Relaxed crystal structures

Ta5Ru3 (Cmmm), relaxed in r2SCAN:
{"group": "Cmmm", "cell": {"a": 6.387, "b": 8.987, "c": 4.5}, "sites": [["Ta", "2a", 0, 0, 0], ["Ta", "4e", 0.25, 0.25, 0], ["Ta", "4h", 0.2508, 0, 0.5], ["Ru", "2b", 0.5, 0, 0], ["Ru", "4j", 0, 0.2552, 0.5]]}

Ta4Nb5W2 (P-1), relaxed in r2SCAN:
{"group": "P-1", "cell": {"a": 2.847, "b": 7.151, "c": 9.644, "alpha": 92.65, "beta": 96.05, "gamma": 97.61}, "sites": [["Ta", "2i", 0.0902, 0.8178, 0.4507], ["Ta", "2i", 0.1926, 0.6334, 0.9112], ["Nb", "1a", 0, 0, 0], ["Nb", "2i", 0.2901, 0.4569, 0.3622], ["Nb", "2i", 0.4517, 0.0874, 0.2702], ["W", "2i", 0.3662, 0.2746, 0.8193]]}

ZrTaSb (I4/mmm), relaxed in PBEsol:
{"group": "I4/mmm", "cell": {"a": 4.076, "c": 14.836}, "sites": [["Zr", "4e", 0, 0, 0.1652], ["Ta", "4c", 0, 0.5, 0], ["Sb", "4e", 0, 0, 0.3612]]}
